Relaxed structures from a DFT study of these cases:
- the reaction Et2S → C2H5S* + C2H5* (Et2S = diethyl sulfide) on bare W(110)
- the reaction Et2S → C4H9S* + H* (by C-H scission; Et2S = diethyl sulfide) on bare W(110)
- diethyl sulfide adsorbed on bare W(110)

They can include metastable forms and reference structures, such as a clean host or a free molecule. Learned potentials proposed many of the starting structures, and made any amorphous part.

A slab (C4H10SW64), relaxed in r2SCAN+rVV10 with the first 32 atoms held:
79
Lattice="10.9511 0 0 -3.6504 10.3248 0 0 0 27.5" pbc="T T F"
W 0.913 1.291 6
W 3.65 1.291 6
W 6.388 1.291 6
W 9.126 1.291 6
W 0 3.872 6
W 2.738 3.872 6
W 5.476 3.872 6
W 8.213 3.872 6
W -0.913 6.453 6
W 1.825 6.453 6
W 4.563 6.453 6
W 7.301 6.453 6
W -1.825 9.034 6
W 0.913 9.034 6
W 3.65 9.034 6
W 6.388 9.034 6
W 0 0 8.235
W 2.738 0 8.235
W 5.476 0 8.235
W 8.213 0 8.235
W -0.913 2.581 8.235
W 1.825 2.581 8.235
W 4.563 2.581 8.235
W 7.301 2.581 8.235
W -1.825 5.162 8.235
W 0.913 5.162 8.235
W 3.65 5.162 8.235
W 6.388 5.162 8.235
W -2.738 7.744 8.235
W 0 7.744 8.235
W 2.738 7.744 8.235
W 5.476 7.744 8.235
W 0.926 1.294 10.469
W 3.653 1.29 10.474
W 6.393 1.285 10.482
W 9.133 1.284 10.487
W -0.002 3.873 10.479
W 2.741 3.874 10.483
W 5.476 3.871 10.477
W 8.21 3.872 10.47
W -0.913 6.454 10.478
W 1.822 6.45 10.482
W 4.565 6.452 10.479
W 7.304 6.452 10.47
W -1.83 9.04 10.482
W 0.91 9.035 10.475
W 3.637 9.031 10.469
W 6.381 9.04 10.487
W 5.476 0.005 12.645
W -0.908 2.609 12.614
W 1.835 2.58 12.634
W 4.565 2.583 12.643
W 7.3 2.6 12.642
W 0.915 5.163 12.648
W 3.647 5.163 12.648
W 6.393 5.158 12.643
W 9.122 5.167 12.644
W -0.002 7.742 12.644
W 2.729 7.746 12.635
W 5.472 7.716 12.613
W 8.214 7.725 12.642
W -0.913 10.32 12.645
W 8.181 0.025 12.708
W -3.618 10.3 12.708
S 9.583 0.004 14.691
H 9.944 2.259 15.301
H 5.572 8.078 15.316
H 7.48 1.897 15.655
H -2.915 8.436 15.661
C 9.567 1.409 15.883
C 5.951 8.931 15.892
C 8.197 1.691 16.455
C 7.323 8.654 16.461
H 10.314 1.17 16.643
H 5.207 9.176 16.653
H 7.815 0.856 17.044
H -3.242 9.496 17.038
H 8.246 2.57 17.102
H 7.275 7.785 17.121

A slab (C4H10SW64), relaxed in r2SCAN+rVV10 with the first 32 atoms held:
79
Lattice="10.9511 0 0 -3.6504 10.3248 0 0 0 27.5" pbc="T T F"
W 0.913 1.291 6
W 3.65 1.291 6
W 6.388 1.291 6
W 9.126 1.291 6
W 0 3.872 6
W 2.738 3.872 6
W 5.476 3.872 6
W 8.213 3.872 6
W -0.913 6.453 6
W 1.825 6.453 6
W 4.563 6.453 6
W 7.301 6.453 6
W -1.825 9.034 6
W 0.913 9.034 6
W 3.65 9.034 6
W 6.388 9.034 6
W 0 0 8.235
W 2.738 0 8.235
W 5.476 0 8.235
W 8.213 0 8.235
W -0.913 2.581 8.235
W 1.825 2.581 8.235
W 4.563 2.581 8.235
W 7.301 2.581 8.235
W -1.825 5.162 8.235
W 0.913 5.162 8.235
W 3.65 5.162 8.235
W 6.388 5.162 8.235
W -2.738 7.744 8.235
W 0 7.744 8.235
W 2.738 7.744 8.235
W 5.476 7.744 8.235
W 0.911 1.287 10.483
W 3.652 1.288 10.475
W 6.387 1.293 10.475
W 9.127 1.294 10.483
W -0.002 3.873 10.479
W 2.739 3.858 10.469
W 5.469 3.874 10.483
W 8.213 3.872 10.478
W 1.833 6.449 10.486
W -0.915 6.456 10.469
W 4.555 6.456 10.486
W 7.304 6.45 10.469
W -1.824 9.034 10.478
W 0.92 9.032 10.482
W 3.649 9.048 10.469
W 6.39 9.033 10.479
W -0.001 0.003 12.649
W 8.208 0.008 12.636
W -0.912 2.579 12.648
W 1.83 2.573 12.635
W 4.567 2.584 12.646
W 7.302 2.583 12.645
W 0.888 5.152 12.612
W 6.407 5.166 12.643
W 9.118 5.165 12.643
W -2.732 7.74 12.642
W -0.019 7.739 12.641
W 5.5 7.754 12.611
W -0.914 10.322 12.644
W 1.821 10.322 12.647
W 3.686 5.14 12.709
W 2.702 7.765 12.709
S 3.194 6.453 14.693
H 1.017 5.756 15.228
H 5.371 7.151 15.223
C 1.884 5.937 15.876
C 4.507 6.966 15.874
H 2.572 3.899 16.014
H 3.816 9.001 16.024
H 4.748 6.092 16.484
H 1.648 6.808 16.491
C 2.257 4.709 16.677
C 4.136 8.189 16.681
H 1.384 4.367 17.236
H 5.01 8.53 17.239
H 3.055 4.909 17.393
H 3.342 7.985 17.401

A slab (C4H10SW64), relaxed in r2SCAN+rVV10 with the first 32 atoms held:
79
Lattice="10.9511 0 0 -3.6504 10.3248 0 0 0 27.5" pbc="T T F"
W 0.913 1.291 6
W 3.65 1.291 6
W 6.388 1.291 6
W 9.126 1.291 6
W 0 3.872 6
W 2.738 3.872 6
W 5.476 3.872 6
W 8.213 3.872 6
W -0.913 6.453 6
W 1.825 6.453 6
W 4.563 6.453 6
W 7.301 6.453 6
W -1.825 9.034 6
W 0.913 9.034 6
W 3.65 9.034 6
W 6.388 9.034 6
W 0 0 8.235
W 2.738 0 8.235
W 5.476 0 8.235
W 8.213 0 8.235
W -0.913 2.581 8.235
W 1.825 2.581 8.235
W 4.563 2.581 8.235
W 7.301 2.581 8.235
W -1.825 5.162 8.235
W 0.913 5.162 8.235
W 3.65 5.162 8.235
W 6.388 5.162 8.235
W -2.738 7.744 8.235
W 0 7.744 8.235
W 2.738 7.744 8.235
W 5.476 7.744 8.235
W 0.915 1.288 10.477
W 3.654 1.29 10.469
W 6.388 1.292 10.478
W 9.123 1.287 10.482
W -0.013 3.868 10.467
W 2.731 3.878 10.488
W 5.47 3.878 10.482
W 8.21 3.873 10.475
W -0.907 6.446 10.483
W 1.831 6.446 10.487
W 4.575 6.455 10.471
W 7.304 6.453 10.474
W -1.825 9.034 10.477
W 0.909 9.035 10.47
W 3.649 9.036 10.478
W 6.391 9.037 10.482
W 5.471 0.006 12.642
W 8.216 0.002 12.648
W 10.949 0 12.647
W 1.824 2.553 12.61
W 4.562 2.564 12.643
W 7.299 2.581 12.644
W 10.032 2.585 12.632
W -1.823 5.167 12.644
W 6.388 5.159 12.646
W -2.736 7.745 12.644
W 5.487 7.741 12.633
W -0.004 7.763 12.64
W 2.74 7.772 12.612
W -0.907 10.32 12.645
W 3.684 5.137 12.711
W 0.886 5.186 12.714
S 2.286 5.231 14.707
H 2.602 7.534 15.127
H 0.387 3.028 15.505
H 2.894 3.095 15.506
C 2.348 6.708 15.807
H 0.218 7.034 15.852
C 2.307 3.885 15.981
C 0.932 3.392 16.38
H 3.208 6.554 16.464
C 1.063 6.999 16.546
H 2.879 4.287 16.82
H 0.33 4.166 16.853
H 1.141 7.974 17.032
H 1.04 2.557 17.076
H 0.855 6.255 17.314

A slab (C4H10SW64), relaxed in r2SCAN+rVV10 with the first 32 atoms held:
79
Lattice="10.9511 0 0 -3.6504 10.3248 0 0 0 27.5" pbc="T T F"
W 0.913 1.291 6
W 3.65 1.291 6
W 6.388 1.291 6
W 9.126 1.291 6
W 0 3.872 6
W 2.738 3.872 6
W 5.476 3.872 6
W 8.213 3.872 6
W -0.913 6.453 6
W 1.825 6.453 6
W 4.563 6.453 6
W 7.301 6.453 6
W -1.825 9.034 6
W 0.913 9.034 6
W 3.65 9.034 6
W 6.388 9.034 6
W 0 0 8.235
W 2.738 0 8.235
W 5.476 0 8.235
W 8.213 0 8.235
W -0.913 2.581 8.235
W 1.825 2.581 8.235
W 4.563 2.581 8.235
W 7.301 2.581 8.235
W -1.825 5.162 8.235
W 0.913 5.162 8.235
W 3.65 5.162 8.235
W 6.388 5.162 8.235
W -2.738 7.744 8.235
W 0 7.744 8.235
W 2.738 7.744 8.235
W 5.476 7.744 8.235
W 0.914 1.288 10.477
W 3.652 1.292 10.469
W 6.388 1.292 10.477
W 9.121 1.287 10.481
W -0.01 3.867 10.471
W 2.728 3.876 10.493
W 5.47 3.877 10.483
W 8.211 3.873 10.474
W -0.907 6.446 10.482
W 1.831 6.446 10.488
W 4.576 6.455 10.472
W 7.304 6.453 10.474
W -1.824 9.033 10.475
W 0.91 9.035 10.468
W 3.649 9.036 10.478
W 6.392 9.037 10.482
W 5.469 0.009 12.641
W 8.214 0.001 12.647
W 1.827 2.558 12.636
W 4.573 2.57 12.639
W 7.301 2.582 12.645
W 10.025 2.585 12.626
W -1.823 5.166 12.646
W 6.388 5.16 12.648
W -2.736 7.742 12.643
W 5.486 7.74 12.635
W -0.007 7.764 12.64
W 2.742 7.775 12.611
W -0.906 10.315 12.633
W 7.296 10.322 12.638
W 3.686 5.139 12.715
W 0.884 5.193 12.716
S 2.299 5.332 14.694
H 2.249 2.278 14.927
H 2.71 7.649 15.092
H 0.681 2.923 15.527
H 0.269 7.341 15.595
C 1.738 2.797 15.764
C 2.358 6.84 15.751
C 2.409 4.101 16.086
H 3.479 3.988 16.273
C 1.025 7.188 16.371
H 3.151 6.659 16.481
H 1.828 2.102 16.603
H 1.94 4.589 16.941
H 1.117 8.114 16.941
H 0.664 6.407 17.042

A slab (C4H10SW64), relaxed in r2SCAN+rVV10 with the first 32 atoms held:
79
Lattice="10.9511 0 0 -3.6504 10.3248 0 0 0 27.5" pbc="T T F"
W 0.913 1.291 6
W 3.65 1.291 6
W 6.388 1.291 6
W 9.126 1.291 6
W 0 3.872 6
W 2.738 3.872 6
W 5.476 3.872 6
W 8.213 3.872 6
W -0.913 6.453 6
W 1.825 6.453 6
W 4.563 6.453 6
W 7.301 6.453 6
W -1.825 9.034 6
W 0.913 9.034 6
W 3.65 9.034 6
W 6.388 9.034 6
W 0 0 8.235
W 2.738 0 8.235
W 5.476 0 8.235
W 8.213 0 8.235
W -0.913 2.581 8.235
W 1.825 2.581 8.235
W 4.563 2.581 8.235
W 7.301 2.581 8.235
W -1.825 5.162 8.235
W 0.913 5.162 8.235
W 3.65 5.162 8.235
W 6.388 5.162 8.235
W -2.738 7.744 8.235
W 0 7.744 8.235
W 2.738 7.744 8.235
W 5.476 7.744 8.235
W 0.914 1.289 10.478
W 3.653 1.29 10.466
W 6.388 1.292 10.474
W 9.122 1.288 10.483
W -0.012 3.87 10.473
W 2.731 3.879 10.487
W 5.47 3.879 10.482
W 8.211 3.872 10.475
W -0.906 6.447 10.484
W 1.835 6.449 10.494
W 4.573 6.459 10.47
W 7.303 6.451 10.474
W -1.825 9.033 10.476
W 0.912 9.033 10.469
W 3.649 9.036 10.478
W 6.392 9.038 10.481
W 5.469 0.01 12.628
W 8.217 0.005 12.641
W 1.82 2.549 12.61
W 4.572 2.561 12.638
W 7.301 2.582 12.644
W 10.027 2.584 12.636
W 6.388 5.158 12.647
W 5.488 7.74 12.628
W 8.212 7.743 12.645
W -0.013 7.754 12.636
W 2.741 7.766 12.64
W -0.906 10.315 12.638
W 7.3 10.323 12.646
W 3.677 5.13 12.714
W -1.826 5.163 12.65
W 0.875 5.187 12.721
S 2.28 4.965 14.694
H 3.331 7.697 15.036
H 1.864 2.644 15.05
H 1.567 7.969 15.245
H 4.343 2.964 15.503
C 2.249 3.432 15.718
C 2.469 7.577 15.72
C 2.312 6.142 16.133
C 3.59 3.044 16.294
H 1.479 3.597 16.477
H 2.694 8.21 16.58
H 3.153 5.804 16.741
H 1.378 5.964 16.669
H 3.508 2.068 16.777
H 3.95 3.761 17.033

A slab (C4H10SW64), relaxed in r2SCAN+rVV10 with the first 32 atoms held:
79
Lattice="10.9511 0 0 -3.6504 10.3248 0 0 0 27.5" pbc="T T F"
W 0.913 1.291 6
W 3.65 1.291 6
W 6.388 1.291 6
W 9.126 1.291 6
W 0 3.872 6
W 2.738 3.872 6
W 5.476 3.872 6
W 8.213 3.872 6
W -0.913 6.453 6
W 1.825 6.453 6
W 4.563 6.453 6
W 7.301 6.453 6
W -1.825 9.034 6
W 0.913 9.034 6
W 3.65 9.034 6
W 6.388 9.034 6
W 0 0 8.235
W 2.738 0 8.235
W 5.476 0 8.235
W 8.213 0 8.235
W -0.913 2.581 8.235
W 1.825 2.581 8.235
W 4.563 2.581 8.235
W 7.301 2.581 8.235
W -1.825 5.162 8.235
W 0.913 5.162 8.235
W 3.65 5.162 8.235
W 6.388 5.162 8.235
W -2.738 7.744 8.235
W 0 7.744 8.235
W 2.738 7.744 8.235
W 5.476 7.744 8.235
W 0.901 1.283 10.466
W 3.645 1.298 10.483
W 6.382 1.299 10.483
W 9.119 1.288 10.478
W -0.002 3.857 10.475
W 2.734 3.872 10.491
W 5.475 3.878 10.483
W 8.213 3.87 10.476
W -0.901 6.443 10.483
W 1.832 6.445 10.48
W 4.584 6.463 10.456
W 7.309 6.452 10.477
W -1.825 9.033 10.479
W 0.912 9.034 10.469
W 3.649 9.037 10.476
W 6.389 9.036 10.479
W 10.947 0.004 12.632
W -0.905 2.576 12.633
W 7.281 2.568 12.641
W -1.807 5.167 12.639
W 6.402 5.153 12.642
W 5.492 7.74 12.631
W 8.207 7.743 12.644
W 2.759 7.759 12.612
W -0.933 10.296 12.638
W 4.555 10.314 12.645
W 1.832 2.548 12.685
W 4.547 2.549 12.697
W 0.902 5.182 12.714
W 3.713 5.183 12.662
W 0.022 7.741 12.664
W 1.827 10.304 12.663
H 0.344 9.434 13.762
S 2.35 5.065 14.641
C 2.999 2.404 14.651
H 4.136 2.45 14.721
H 2.8 1.438 15.128
H 2.415 7.251 15.489
C 2.493 3.496 15.587
H 1.493 3.261 15.956
C 2.292 6.293 16.002
H 0.141 6.367 16.108
H 3.162 3.694 16.433
H 3.178 6.108 16.614
C 0.994 6.231 16.778
H 0.877 5.281 17.3
H 0.976 7.029 17.523
